Relaxed structures: R-3c LaAlO3(10-14) on F-43m ScPtSb(110)

2 cells of LaAlO3(10-14) on 3 of ScPtSb(110), with [20-2-1] along [1-1-2]; the film is strained by +2.7% and +2.6% in the plane and −1.1% along its normal. The learned potential PET-MAD placed the film on the substrate, for up to three pairs of terminations. DFT then relaxed up to 6 Å on each side of the interface, with the rest of the substrate held and the rest of the film rigid, and the same atoms of each slab alone.

The strained slab of R-3c LaAlO3(10-14) alone (28 Al, 28 La and 84 O atoms), relaxed in r2SCAN+rVV10:
140
Lattice="4.482 6.3384 0 -8.9639 6.3384 0 0 0 32" pbc="T T F"
O 0.196 0.491 7.105
O -4.286 3.659 7.105
O -0.327 5.615 7.106
O -4.81 8.784 7.106
La -2.302 4.676 8.001
La -6.783 7.845 8.001
La -0.031 7.824 8.001
La -4.514 10.994 8.001
O 0.007 3.039 8.095
O -4.474 6.208 8.094
O 2.14 6.283 8.096
O -2.343 9.452 8.097
Al -0.993 1.355 8.17
Al -5.475 4.524 8.17
Al 0.884 4.78 8.17
Al -3.598 7.95 8.17
O -2.371 2.4 9.093
O 2.329 3.828 9.095
O -6.853 5.57 9.093
O -2.152 6.998 9.095
O -0.228 0.75 9.678
O -4.71 3.919 9.679
O 0.059 5.299 9.68
O -4.424 8.467 9.68
Al -3.42 3.068 10.712
La -0.041 3.065 10.725
O -2.383 4.715 10.688
Al -7.902 6.237 10.712
La -4.523 6.234 10.725
Al -1.173 6.234 10.711
La 2.178 6.25 10.724
O 0.035 7.759 10.684
O -6.866 7.884 10.688
Al -5.655 9.403 10.712
La -2.304 9.419 10.723
O -4.447 10.928 10.683
O -2.127 2.256 11.872
O 2.114 4.018 11.872
O -6.609 5.425 11.872
O -2.368 7.186 11.872
O 0.028 0.508 12.202
O -4.453 3.678 12.203
O -0.252 5.466 12.204
O -4.733 8.636 12.204
Al -1.18 1.475 13.359
O 0.08 2.958 13.354
Al -5.662 4.644 13.359
La -2.303 4.646 13.361
Al 1.06 4.646 13.359
O -4.402 6.128 13.354
O 2.041 6.331 13.363
La -6.785 7.816 13.361
Al -3.421 7.815 13.359
La -0.058 7.815 13.36
O -2.44 9.501 13.363
La -4.54 10.984 13.36
O -2.301 2.423 14.592
O 2.321 3.895 14.589
O -6.783 5.592 14.592
O -2.161 7.065 14.589
O -0.202 0.633 14.767
O -4.684 3.802 14.767
O -0.059 5.278 14.77
O -4.541 8.447 14.77
Al -3.426 3.055 16
La -0.062 3.055 16
O -2.445 4.741 16.003
Al -7.908 6.224 16
La -4.544 6.224 16
Al -1.184 6.223 16
La 2.175 6.225 16.001
O 0.075 7.706 15.994
O -6.927 7.91 16.003
Al -5.666 9.392 16
La -2.307 9.394 16.001
O -4.407 10.876 15.994
O -2.166 2.305 17.23
O 2.177 4.002 17.233
O -6.648 5.474 17.23
O -2.305 7.171 17.233
O -0.064 0.518 17.41
O -4.545 3.687 17.41
O -0.206 5.381 17.407
O -4.688 8.55 17.407
Al -1.188 1.463 18.64
O 0.071 2.946 18.635
Al -5.671 4.633 18.64
La -2.311 4.634 18.642
Al 1.052 4.634 18.64
O -4.411 6.116 18.635
O 2.033 6.319 18.643
La -6.793 7.803 18.642
Al -3.43 7.803 18.64
La -0.067 7.803 18.641
O -2.449 9.489 18.643
La -4.548 10.972 18.641
O -2.397 2.431 19.788
O 2.364 3.81 19.789
O -6.879 5.6 19.788
O -2.118 6.979 19.789
O -0.24 0.679 20.117
O -4.722 3.848 20.117
O -0.002 5.263 20.116
O -4.484 8.432 20.116
Al -3.43 3.042 21.282
La -0.059 3.036 21.271
O -2.405 4.69 21.303
Al -7.912 6.211 21.282
La -4.541 6.205 21.271
Al -1.193 6.212 21.282
La 2.157 6.222 21.27
O 0.019 7.728 21.3
O -6.887 7.859 21.303
Al -5.675 9.381 21.282
La -2.325 9.391 21.27
O -4.462 10.897 21.3
O -2.138 2.197 22.315
O 2.065 3.981 22.315
O -6.62 5.366 22.315
O -2.417 7.15 22.315
O -0.001 0.53 22.897
O -4.483 3.699 22.897
O -0.219 5.438 22.893
O -4.701 8.607 22.893
Al -1.367 1.586 23.823
Al 1.233 4.503 23.823
Al -5.849 4.755 23.823
Al -3.249 7.672 23.823
O -0.008 2.979 23.895
O -4.49 6.149 23.895
O 2.091 6.247 23.898
O -2.391 9.416 23.898
La -2.346 4.633 23.986
La -6.828 7.803 23.986
La -0.052 7.766 23.988
La -4.534 10.935 23.988
O -2.559 2.458 24.891
O 2.45 3.667 24.892
O -7.041 5.627 24.891
O -2.031 6.837 24.892
